Relaxed surfaces of Ti2O3 (Pnma)

Miller indices refer to the conventional cell with roughly a = 7.8 Å, b = 2.8 Å, c = 8.1 Å. A slab's termination, or an adsorbate's site, needn't be the most stable one. Unless it was free, the lattice is the bulk crystal's, which may come from another functional.

A (013) slab (96 O and 64 Ti atoms), relaxed in r2SCAN+U:
160
Lattice="7.8459 0 0 -0.0253 23.7905 0 0 0 21.4346" pbc="T T F"
O 1.472 4.051 6.568
O 2.376 9.958 6.641
O 1.433 15.934 6.589
O 2.376 21.847 6.623
O 3.562 0.955 7.443
Ti 2.3 2.571 7.365
Ti 7.749 4.597 7.395
Ti 3.977 10.504 7.43
Ti 2.262 14.457 7.382
Ti 7.695 16.494 7.396
Ti 3.983 22.378 7.408
O 0.321 6.876 7.504
Ti 1.531 8.507 7.452
O 3.524 12.837 7.455
O 0.331 18.786 7.482
Ti 1.544 20.405 7.467
O 6.812 2.821 7.566
O 4.879 8.773 7.606
O 6.772 14.699 7.585
O 4.881 20.647 7.591
O 5.983 17.5 7.74
O 6.004 5.574 7.84
O 1.028 0.968 7.913
O 5.689 11.519 7.904
O 1.001 12.862 7.937
O 5.684 23.409 7.876
O 4.084 3.53 7.979
O 2.844 6.954 7.978
O 7.602 9.432 8.004
O 4.058 15.407 7.997
O 2.837 18.86 7.981
O 7.613 21.328 7.987
Ti 5.25 1.758 8.087
Ti 5.211 13.647 8.08
Ti 4.135 5.441 8.247
Ti 6.439 7.635 8.203
Ti 7.567 11.366 8.239
Ti 4.132 17.332 8.198
Ti 6.449 19.516 8.157
Ti 7.563 23.262 8.212
Ti 2.429 0.601 9.348
Ti 0.13 2.486 9.25
O 2.18 2.582 9.329
Ti 3.752 8.481 9.286
Ti 0.088 14.394 9.278
O 2.143 14.482 9.347
Ti 3.751 20.34 9.27
O 0.369 4.724 9.397
Ti 1.447 6.527 9.406
O 1.725 8.579 9.39
O 3.509 10.685 9.423
Ti 2.405 12.499 9.375
O 0.31 16.632 9.389
Ti 1.431 18.412 9.389
O 1.723 20.481 9.393
O 3.507 22.568 9.396
O 6.911 0.767 9.602
O 4.856 6.763 9.598
O 6.891 12.671 9.632
O 4.849 18.608 9.615
O 2.924 5.082 9.883
O 0.982 11.035 9.899
O 2.871 16.983 9.915
O 0.973 22.931 9.874
O 4.329 1.268 9.97
O 6.12 3.268 10.016
Ti 6.346 5.333 10.037
O 7.438 7.231 10.027
O 5.6 9.284 10.038
O 4.318 13.173 9.984
O 7.431 19.146 10.015
O 5.592 21.173 10.014
Ti 4.05 3.379 10.097
Ti 5.39 11.358 10.116
O 6.115 15.244 10.053
Ti 4.008 15.271 10.113
Ti 7.661 21.226 10.136
Ti 5.378 23.246 10.097
Ti 7.674 9.324 10.155
Ti 6.373 17.298 10.214
Ti 0.166 0.483 11.27
Ti 3.789 6.426 11.327
Ti 2.432 10.347 11.331
Ti 0.146 12.376 11.298
Ti 3.728 18.302 11.319
Ti 2.424 22.236 11.303
O 2.244 0.51 11.384
O 0.398 2.561 11.413
Ti 1.492 4.465 11.398
O 1.721 6.529 11.416
O 3.508 8.532 11.448
O 2.224 12.413 11.409
O 0.381 14.474 11.434
Ti 1.482 16.37 11.413
O 1.698 18.439 11.43
O 3.512 20.405 11.42
O 4.917 4.72 11.54
O 6.828 22.559 11.531
O 6.841 10.66 11.554
O 4.862 16.619 11.585
O 2.986 3.044 11.821
O 0.928 9.031 11.832
O 0.915 20.942 11.804
O 2.963 14.918 11.875
O 6.103 1.218 12.04
Ti 6.388 3.272 12.023
O 7.471 5.068 12.038
O 4.311 11.01 12.025
Ti 5.405 21.085 12.039
O 4.302 22.897 11.998
Ti 4.076 1.326 12.138
O 5.653 7.217 12.097
Ti 5.409 9.202 12.07
O 6.095 13.107 12.053
Ti 6.385 15.171 12.074
O 7.434 16.994 12.055
O 5.654 19.079 12.052
Ti 7.702 7.319 12.177
Ti 4.067 13.211 12.165
Ti 7.711 19.237 12.176
Ti 3.702 4.368 13.179
Ti 0.247 10.333 13.218
Ti 3.685 16.253 13.229
Ti 0.24 22.232 13.197
Ti 1.378 2.164 13.257
Ti 2.58 8.052 13.324
Ti 1.385 14.07 13.254
Ti 2.588 19.929 13.303
O 0.226 0.365 13.429
O 4.997 2.852 13.448
O 3.747 6.274 13.447
O 0.221 12.266 13.444
O 3.726 18.185 13.444
O 6.805 8.828 13.511
O 2.13 10.183 13.547
O 4.989 14.73 13.471
O 6.795 20.717 13.477
O 2.122 22.077 13.519
O 1.837 4.232 13.586
O 1.802 16.144 13.616
O 2.953 1.043 13.822
O 7.523 2.907 13.949
O 1.02 6.983 13.865
O 2.947 12.925 13.852
O 1.018 18.918 13.874
O 4.278 20.747 13.937
Ti 6.293 1.289 13.978
Ti 0.096 5.227 14.04
O 4.27 8.847 13.977
Ti 3.84 11.195 14.022
Ti 6.291 13.181 13.988
O 7.511 14.813 13.966
Ti 5.53 19.125 14.033
Ti 3.825 23.09 13.989
Ti 5.533 7.234 14.061
Ti 0.092 17.131 14.057
O 5.455 11.722 14.799
O 5.425 23.624 14.783
O 6.363 5.754 14.858
O 6.352 17.667 14.865

A (013) slab with H2O added as an adsorbate (2 H, 97 O and 64 Ti atoms), relaxed in r2SCAN+U with the first 52 atoms held:
163
Lattice="7.8459 0 0 -0.0253 23.7905 0 0 0 21.4346" pbc="T T F"
O 1.43 4.027 5.294
O 2.401 9.977 5.388
O 1.36 15.947 5.368
O 2.354 21.837 5.399
Ti 2.269 2.561 6.097
Ti 7.709 4.58 6.116
Ti 2.215 14.479 6.143
O 5.897 17.624 6.147
O 3.531 0.933 6.171
O 0.304 6.911 6.196
Ti 1.543 8.53 6.185
Ti 3.987 10.552 6.177
O 3.49 12.856 6.211
Ti 7.678 16.61 6.188
Ti 1.529 20.368 6.21
Ti 3.95 22.432 6.154
O 6.781 2.802 6.289
O 4.888 8.775 6.349
O 0.377 18.715 6.33
O 6.729 14.748 6.395
O 4.871 20.692 6.365
O 5.98 5.579 6.572
O 5.695 11.568 6.615
O 5.683 23.421 6.596
O 1.004 0.962 6.654
O 4.058 3.522 6.706
O 2.833 6.939 6.707
O 7.612 9.459 6.745
O 0.972 12.886 6.691
O 4.036 15.42 6.75
O 2.875 18.855 6.747
O 7.575 21.29 6.739
Ti 5.226 1.753 6.79
Ti 5.196 13.674 6.814
Ti 6.463 7.666 6.877
Ti 4.187 17.343 6.894
Ti 6.369 19.493 6.904
Ti 4.119 5.436 6.991
Ti 7.557 11.393 6.998
Ti 7.551 23.239 6.954
Ti 0.105 2.472 7.987
Ti 3.772 8.488 8.034
Ti 3.765 20.331 8.029
Ti 2.412 0.596 8.092
O 2.162 2.575 8.061
Ti 1.432 6.527 8.124
O 1.748 8.593 8.122
Ti 2.398 12.51 8.12
Ti 0.049 14.431 8.064
O 2.117 14.498 8.112
O 1.741 20.472 8.143
Ti 1.448 18.4 8.155
O 0.357 4.717 8.097
O 3.529 22.575 8.121
O 3.517 10.702 8.171
O 0.305 16.645 8.183
O 4.918 18.588 8.312
O 6.945 0.726 8.403
O 4.83 6.753 8.351
O 6.879 12.683 8.405
O 2.915 5.07 8.61
O 0.971 11.041 8.648
O 0.943 22.901 8.588
O 4.32 1.265 8.686
O 7.434 7.24 8.736
O 4.312 13.197 8.73
O 2.896 16.999 8.684
O 6.127 3.252 8.761
Ti 4.062 3.374 8.82
Ti 6.333 5.332 8.758
O 5.582 9.298 8.795
O 7.442 19.137 8.795
O 5.576 21.18 8.798
Ti 7.662 9.324 8.902
Ti 5.379 11.388 8.908
Ti 3.985 15.279 8.864
O 6.12 15.301 8.877
Ti 7.648 21.205 8.892
Ti 5.381 23.255 8.885
Ti 6.364 17.316 9.132
Ti 2.415 22.173 9.86
Ti 0.133 0.418 10.142
O 2.244 0.452 10.064
Ti 1.492 4.432 10.121
Ti 3.773 6.41 10.068
O 1.702 6.51 10.131
Ti 2.433 10.329 10.064
Ti 0.147 12.372 10.067
Ti 3.727 18.296 10.076
O 3.514 20.389 10.138
O 0.41 2.517 10.173
O 3.503 8.511 10.214
O 2.228 12.4 10.156
O 0.368 14.462 10.237
Ti 1.482 16.377 10.198
O 1.71 18.459 10.213
O 4.911 4.707 10.265
O 6.837 10.657 10.312
O 6.831 22.526 10.301
O 4.836 16.616 10.409
O 2.996 3.031 10.504
O 0.924 9.029 10.554
O 2.954 14.928 10.644
O 0.989 20.957 10.693
O 4.261 22.876 10.745
O 6.042 1.194 10.823
Ti 6.379 3.232 10.777
O 7.463 5.045 10.754
O 5.658 7.198 10.835
Ti 5.415 9.181 10.817
O 4.298 10.989 10.787
O 6.057 13.087 10.819
O 5.647 19.055 10.786
Ti 5.386 21.099 10.808
Ti 4.01 1.298 10.877
Ti 7.714 7.304 10.9
Ti 4.034 13.202 10.938
Ti 6.385 15.16 10.906
O 7.451 16.981 10.883
Ti 7.698 19.239 10.962
Ti 3.682 4.347 11.874
Ti 0.249 10.312 11.963
Ti 3.66 16.265 12.018
Ti 2.488 20.002 12.012
Ti 1.3 2.109 12.078
Ti 2.601 8.026 12.105
Ti 1.363 14.068 12.055
Ti 0.249 22.191 12.116
O 0.114 0.356 12.225
O 4.933 2.857 12.219
O 3.759 6.242 12.187
O 0.211 12.245 12.202
O 3.654 18.228 12.168
O 6.748 20.698 12.248
O 1.837 4.171 12.316
O 6.819 8.795 12.25
O 2.119 10.132 12.323
O 4.958 14.715 12.252
O 1.788 16.13 12.416
O 2.834 1.038 12.538
O 1.042 6.958 12.602
O 2.925 12.895 12.616
O 0.938 18.887 12.645
O 4.228 20.78 12.628
O 7.45 2.931 12.651
Ti 0.103 5.204 12.737
O 4.292 8.805 12.743
Ti 3.675 22.889 12.725
Ti 6.155 1.285 12.831
Ti 5.554 7.192 12.797
Ti 3.825 11.161 12.784
Ti 6.273 13.154 12.758
O 7.49 14.784 12.776
Ti 5.459 19.115 12.773
Ti 0.069 17.149 12.869
O 1.914 21.901 12.907
O 5.231 23.57 13.483
O 6.381 5.7 13.609
O 5.435 11.691 13.561
O 6.258 17.646 13.591
H 6.148 3.13 14.665
O 6.081 2.186 14.872
H 5.231 2.048 15.303

A (013) slab with H2O added as an adsorbate (2 H, 97 O and 64 Ti atoms), relaxed in r2SCAN+U with the first 52 atoms held:
163
Lattice="7.8459 0 0 -0.0253 23.7905 0 0 0 21.4346" pbc="T T F"
O 1.43 4.027 5.294
O 2.401 9.977 5.388
O 1.36 15.947 5.368
O 2.354 21.837 5.399
Ti 2.269 2.561 6.097
Ti 7.709 4.58 6.116
Ti 2.215 14.479 6.143
O 5.897 17.624 6.147
O 3.531 0.933 6.171
O 0.304 6.911 6.196
Ti 1.543 8.53 6.185
Ti 3.987 10.552 6.177
O 3.49 12.856 6.211
Ti 7.678 16.61 6.188
Ti 1.529 20.368 6.21
Ti 3.95 22.432 6.154
O 6.781 2.802 6.289
O 4.888 8.775 6.349
O 0.377 18.715 6.33
O 6.729 14.748 6.395
O 4.871 20.692 6.365
O 5.98 5.579 6.572
O 5.695 11.568 6.615
O 5.683 23.421 6.596
O 1.004 0.962 6.654
O 4.058 3.522 6.706
O 2.833 6.939 6.707
O 7.612 9.459 6.745
O 0.972 12.886 6.691
O 4.036 15.42 6.75
O 2.875 18.855 6.747
O 7.575 21.29 6.739
Ti 5.226 1.753 6.79
Ti 5.196 13.674 6.814
Ti 6.463 7.666 6.877
Ti 4.187 17.343 6.894
Ti 6.369 19.493 6.904
Ti 4.119 5.436 6.991
Ti 7.557 11.393 6.998
Ti 7.551 23.239 6.954
Ti 0.105 2.472 7.987
Ti 3.772 8.488 8.034
Ti 3.765 20.331 8.029
Ti 2.412 0.596 8.092
O 2.162 2.575 8.061
Ti 1.432 6.527 8.124
O 1.748 8.593 8.122
Ti 2.398 12.51 8.12
Ti 0.049 14.431 8.064
O 2.117 14.498 8.112
O 1.741 20.472 8.143
Ti 1.448 18.4 8.155
O 0.345 4.729 8.109
O 3.548 10.717 8.146
O 3.5 22.564 8.149
O 0.314 16.633 8.188
O 4.923 18.585 8.315
O 6.905 0.745 8.354
O 4.819 6.75 8.366
O 6.922 12.666 8.451
O 2.901 5.074 8.62
O 0.957 11.029 8.626
O 0.968 22.917 8.61
O 4.321 1.262 8.692
O 7.429 7.25 8.738
O 4.312 13.202 8.716
O 2.91 16.99 8.676
O 6.105 3.277 8.751
Ti 4.036 3.375 8.832
Ti 6.323 5.353 8.771
O 5.586 9.307 8.806
O 7.445 19.132 8.791
O 5.574 21.174 8.793
Ti 7.653 9.319 8.931
Ti 5.387 11.404 8.945
Ti 4.015 15.288 8.851
O 6.145 15.283 8.89
Ti 7.651 21.211 8.866
Ti 5.371 23.244 8.852
Ti 6.373 17.314 9.149
Ti 2.423 10.267 9.905
Ti 0.16 0.466 10.019
Ti 2.428 22.213 10.028
O 2.239 0.499 10.117
O 0.386 2.551 10.136
Ti 1.476 4.465 10.104
Ti 3.744 6.447 10.093
O 1.677 6.514 10.123
O 2.228 12.377 10.095
Ti 3.735 18.286 10.083
O 3.499 8.52 10.192
Ti 0.152 12.313 10.162
Ti 1.489 16.332 10.189
O 1.703 18.412 10.197
O 3.52 20.384 10.195
O 4.88 4.719 10.286
O 6.835 10.652 10.325
O 0.379 14.428 10.3
O 6.829 22.543 10.285
O 4.866 16.608 10.407
O 0.921 20.943 10.539
O 2.96 3.027 10.562
O 2.983 14.954 10.575
Ti 6.361 3.262 10.746
O 7.441 5.055 10.745
O 0.976 9.063 10.656
O 4.296 22.885 10.744
O 6.095 1.207 10.773
O 5.647 7.211 10.848
Ti 5.398 9.199 10.831
O 4.259 10.985 10.797
O 5.988 13.063 10.839
O 5.697 19.04 10.79
Ti 5.41 21.076 10.803
Ti 4.071 1.315 10.869
Ti 7.715 7.328 10.915
Ti 3.957 13.191 10.927
Ti 6.384 15.132 10.928
O 7.478 16.957 10.909
Ti 7.764 19.231 10.942
Ti 1.416 2.165 11.945
Ti 3.683 4.357 11.915
Ti 0.255 22.225 11.944
Ti 3.664 16.25 11.99
Ti 0.278 10.281 12.081
Ti 2.629 19.936 12.101
O 0.244 0.368 12.157
O 4.963 2.826 12.175
O 3.731 6.268 12.2
O 0.102 12.225 12.234
Ti 1.274 14 12.199
O 3.751 18.182 12.212
O 6.822 20.693 12.221
O 1.807 4.189 12.338
O 6.805 8.801 12.277
O 4.913 14.711 12.263
O 2.125 22.042 12.297
Ti 2.531 8.007 12.367
O 1.81 16.068 12.433
O 2.952 1.001 12.552
O 7.473 2.929 12.644
O 0.948 6.886 12.628
O 2.805 12.903 12.593
Ti 6.298 1.288 12.712
Ti 0.003 5.084 12.746
O 4.296 8.887 12.685
O 1.066 18.925 12.657
O 4.323 20.743 12.699
Ti 3.835 23.072 12.737
Ti 5.521 7.224 12.805
Ti 3.697 11.01 12.775
Ti 6.155 13.135 12.793
O 7.423 14.748 12.832
Ti 5.564 19.106 12.783
Ti 0.148 17.159 12.877
O 1.914 9.999 12.957
O 5.44 23.612 13.515
O 6.323 5.719 13.586
O 5.234 11.709 13.564
O 6.404 17.701 13.67
H 1.593 7.368 14.503
O 2.455 7.807 14.601
H 2.244 8.729 14.804

A (013) slab with H2O added as an adsorbate (2 H, 97 O and 64 Ti atoms), relaxed in r2SCAN+U with the first 52 atoms held:
163
Lattice="7.8459 0 0 -0.0253 23.7905 0 0 0 21.4346" pbc="T T F"
O 1.43 4.027 5.294
O 2.401 9.977 5.388
O 1.36 15.947 5.368
O 2.354 21.837 5.399
Ti 2.269 2.561 6.097
Ti 7.709 4.58 6.116
Ti 2.215 14.479 6.143
O 5.897 17.624 6.147
O 3.531 0.933 6.171
O 0.304 6.911 6.196
Ti 1.543 8.53 6.185
Ti 3.987 10.552 6.177
O 3.49 12.856 6.211
Ti 7.678 16.61 6.188
Ti 1.529 20.368 6.21
Ti 3.95 22.432 6.154
O 6.781 2.802 6.289
O 4.888 8.775 6.349
O 0.377 18.715 6.33
O 6.729 14.748 6.395
O 4.871 20.692 6.365
O 5.98 5.579 6.572
O 5.695 11.568 6.615
O 5.683 23.421 6.596
O 1.004 0.962 6.654
O 4.058 3.522 6.706
O 2.833 6.939 6.707
O 7.612 9.459 6.745
O 0.972 12.886 6.691
O 4.036 15.42 6.75
O 2.875 18.855 6.747
O 7.575 21.29 6.739
Ti 5.226 1.753 6.79
Ti 5.196 13.674 6.814
Ti 6.463 7.666 6.877
Ti 4.187 17.343 6.894
Ti 6.369 19.493 6.904
Ti 4.119 5.436 6.991
Ti 7.557 11.393 6.998
Ti 7.551 23.239 6.954
Ti 0.105 2.472 7.987
Ti 3.772 8.488 8.034
Ti 3.765 20.331 8.029
Ti 2.412 0.596 8.092
O 2.162 2.575 8.061
Ti 1.432 6.527 8.124
O 1.748 8.593 8.122
Ti 2.398 12.51 8.12
Ti 0.049 14.431 8.064
O 2.117 14.498 8.112
O 1.741 20.472 8.143
Ti 1.448 18.4 8.155
O 0.354 4.733 8.107
O 3.521 22.563 8.138
O 3.515 10.702 8.169
O 0.3 16.642 8.192
O 4.913 18.586 8.302
O 6.919 0.735 8.358
O 4.829 6.758 8.354
O 6.882 12.686 8.411
O 2.915 5.074 8.621
O 0.968 11.047 8.641
O 0.992 22.907 8.619
O 4.334 1.268 8.687
O 6.121 3.275 8.745
O 7.435 7.248 8.736
O 4.312 13.193 8.73
O 2.887 16.998 8.679
Ti 4.051 3.372 8.824
Ti 6.334 5.346 8.757
O 5.583 9.304 8.791
O 7.442 19.125 8.787
O 5.606 21.165 8.78
Ti 7.66 9.327 8.898
Ti 5.386 11.385 8.9
Ti 3.986 15.275 8.869
O 6.112 15.295 8.868
Ti 7.689 21.207 8.899
Ti 5.387 23.245 8.854
Ti 6.348 17.318 9.126
Ti 0.184 0.444 10.029
Ti 2.435 10.321 10.049
O 2.259 0.528 10.128
O 0.402 2.566 10.127
Ti 1.495 4.464 10.118
Ti 3.783 6.42 10.079
O 1.711 6.528 10.138
Ti 0.153 12.369 10.082
O 2.235 12.388 10.134
Ti 3.723 18.293 10.058
O 3.536 20.398 10.124
Ti 2.418 22.283 10.074
O 3.504 8.518 10.22
Ti 1.461 16.368 10.168
O 4.915 4.722 10.267
O 6.833 10.668 10.309
O 0.354 14.463 10.251
O 1.709 18.442 10.269
O 6.876 22.523 10.297
O 4.818 16.593 10.401
O 0.921 9.045 10.546
O 2.992 3.039 10.556
O 2.922 14.919 10.645
O 0.946 20.892 10.637
Ti 6.401 3.275 10.745
O 5.627 19.016 10.747
O 4.363 22.904 10.708
O 6.12 1.22 10.766
O 7.474 5.075 10.765
O 5.668 7.212 10.84
Ti 5.418 9.189 10.812
O 4.298 10.995 10.784
O 6.05 13.084 10.829
Ti 5.43 21.082 10.772
Ti 4.108 1.332 10.865
Ti 7.724 7.316 10.904
Ti 4.025 13.194 10.926
Ti 6.342 15.135 10.876
O 7.44 16.974 10.893
Ti 7.682 19.226 10.901
Ti 1.405 2.167 11.948
Ti 3.716 4.354 11.912
Ti 2.594 20.033 11.927
Ti 0.25 10.32 11.96
Ti 3.641 16.249 12.012
O 0.253 0.392 12.13
Ti 2.594 8.01 12.123
Ti 1.429 14.039 12.051
O 2.269 22.139 12.089
Ti 0.263 22.203 12.12
O 5.023 2.862 12.177
O 3.776 6.263 12.196
O 0.217 12.265 12.213
O 4.917 14.688 12.247
O 3.657 18.189 12.179
O 6.759 20.622 12.188
O 1.852 4.235 12.319
O 6.821 8.82 12.253
O 2.106 10.121 12.341
O 1.78 16.053 12.483
O 3.003 1.07 12.565
O 1.041 6.978 12.607
O 2.91 12.849 12.597
O 4.275 20.714 12.631
Ti 6.339 1.289 12.701
O 7.541 2.932 12.662
O 4.294 8.845 12.748
Ti 5.464 19.077 12.734
Ti 3.858 23.143 12.718
Ti 0.1 5.18 12.768
Ti 5.563 7.224 12.807
Ti 3.838 11.08 12.781
Ti 6.252 13.149 12.774
O 7.407 14.826 12.761
O 0.954 18.921 12.765
Ti 7.808 16.842 12.901
H 0.548 19.523 13.411
O 5.512 23.589 13.479
O 6.391 5.752 13.604
O 5.423 11.687 13.566
O 6.33 17.677 13.643
O 0.625 21.803 13.969
H 7.646 21.71 14.459

A (013) slab with H2O added as an adsorbate (2 H, 97 O and 64 Ti atoms), relaxed in r2SCAN+U with the first 52 atoms held:
163
Lattice="7.8459 0 0 -0.0253 23.7905 0 0 0 21.4346" pbc="T T F"
O 1.43 4.027 5.294
O 2.401 9.977 5.388
O 1.36 15.947 5.368
O 2.354 21.837 5.399
Ti 2.269 2.561 6.097
Ti 7.709 4.58 6.116
Ti 2.215 14.479 6.143
O 5.897 17.624 6.147
O 3.531 0.933 6.171
O 0.304 6.911 6.196
Ti 1.543 8.53 6.185
Ti 3.987 10.552 6.177
O 3.49 12.856 6.211
Ti 7.678 16.61 6.188
Ti 1.529 20.368 6.21
Ti 3.95 22.432 6.154
O 6.781 2.802 6.289
O 4.888 8.775 6.349
O 0.377 18.715 6.33
O 6.729 14.748 6.395
O 4.871 20.692 6.365
O 5.98 5.579 6.572
O 5.695 11.568 6.615
O 5.683 23.421 6.596
O 1.004 0.962 6.654
O 4.058 3.522 6.706
O 2.833 6.939 6.707
O 7.612 9.459 6.745
O 0.972 12.886 6.691
O 4.036 15.42 6.75
O 2.875 18.855 6.747
O 7.575 21.29 6.739
Ti 5.226 1.753 6.79
Ti 5.196 13.674 6.814
Ti 6.463 7.666 6.877
Ti 4.187 17.343 6.894
Ti 6.369 19.493 6.904
Ti 4.119 5.436 6.991
Ti 7.557 11.393 6.998
Ti 7.551 23.239 6.954
Ti 0.105 2.472 7.987
Ti 3.772 8.488 8.034
Ti 3.765 20.331 8.029
Ti 2.412 0.596 8.092
O 2.162 2.575 8.061
Ti 1.432 6.527 8.124
O 1.748 8.593 8.122
Ti 2.398 12.51 8.12
Ti 0.049 14.431 8.064
O 2.117 14.498 8.112
O 1.741 20.472 8.143
Ti 1.448 18.4 8.155
O 0.351 4.728 8.108
O 3.501 22.565 8.15
O 3.513 10.701 8.167
O 0.311 16.643 8.183
O 4.922 18.587 8.316
O 6.904 0.745 8.353
O 4.827 6.75 8.356
O 6.877 12.684 8.405
O 2.91 5.072 8.621
O 0.968 11.046 8.648
O 0.969 22.916 8.61
O 4.324 1.264 8.692
O 7.434 7.244 8.736
O 4.317 13.195 8.731
O 2.907 16.99 8.685
O 6.116 3.272 8.752
Ti 4.043 3.371 8.825
Ti 6.333 5.346 8.761
O 5.584 9.298 8.789
O 7.447 19.138 8.792
O 5.575 21.176 8.795
Ti 7.66 9.33 8.901
Ti 5.379 11.384 8.896
Ti 4.004 15.276 8.858
O 6.132 15.297 8.874
Ti 7.652 21.214 8.867
Ti 5.37 23.243 8.852
Ti 6.376 17.318 9.134
Ti 0.162 0.472 10.009
Ti 2.432 22.218 10.027
O 2.242 0.502 10.124
O 0.392 2.554 10.138
Ti 1.489 4.466 10.125
Ti 3.776 6.422 10.077
O 1.706 6.525 10.139
Ti 2.424 10.337 10.058
Ti 0.136 12.381 10.074
Ti 3.74 18.295 10.078
O 3.501 8.521 10.209
O 2.224 12.403 10.166
O 0.388 14.472 10.227
Ti 1.507 16.361 10.188
O 1.717 18.43 10.203
O 3.526 20.39 10.193
O 4.904 4.716 10.272
O 6.831 10.664 10.309
O 6.833 22.546 10.285
O 4.86 16.614 10.396
O 0.926 20.949 10.54
O 2.981 3.028 10.559
O 0.919 9.043 10.555
O 2.986 14.911 10.642
O 4.298 22.888 10.748
O 6.099 1.211 10.779
Ti 6.387 3.273 10.754
O 7.464 5.066 10.766
O 5.656 7.209 10.833
Ti 5.413 9.192 10.81
O 4.299 10.997 10.768
O 6.083 13.104 10.841
O 5.697 19.047 10.79
Ti 5.413 21.08 10.808
Ti 4.076 1.318 10.872
Ti 7.71 7.322 10.905
Ti 4.062 13.19 10.942
Ti 6.415 15.157 10.909
O 7.483 16.988 10.881
Ti 7.762 19.24 10.942
Ti 3.701 4.357 11.911
Ti 0.26 22.226 11.946
Ti 1.387 2.166 11.966
Ti 0.237 10.332 11.97
Ti 1.389 14.064 12.047
Ti 3.705 16.255 12.002
Ti 2.589 8.034 12.101
Ti 2.634 19.937 12.096
O 0.24 0.364 12.16
O 4.999 2.851 12.185
O 3.759 6.26 12.192
O 6.813 8.812 12.247
O 0.211 12.266 12.227
O 3.76 18.19 12.212
O 6.825 20.696 12.223
O 1.837 4.226 12.318
O 2.108 10.143 12.324
O 5 14.745 12.283
O 2.132 22.049 12.299
O 1.841 16.148 12.407
O 2.962 1.034 12.561
O 1.033 6.981 12.605
O 2.96 12.91 12.63
Ti 6.306 1.289 12.716
O 7.527 2.91 12.671
O 4.281 8.834 12.734
O 7.547 14.84 12.738
O 1.065 18.94 12.66
O 4.329 20.737 12.699
Ti 3.83 23.095 12.738
Ti 0.098 5.214 12.766
Ti 5.547 7.222 12.798
Ti 3.835 11.132 12.766
Ti 6.279 13.167 12.837
Ti 0.152 17.158 12.846
Ti 5.571 19.1 12.781
O 5.455 11.621 13.518
O 5.438 23.621 13.52
O 6.379 5.748 13.6
O 6.39 17.658 13.661
H 6.252 14.964 14.687
O 6.174 14.022 14.903
H 5.31 13.893 15.306
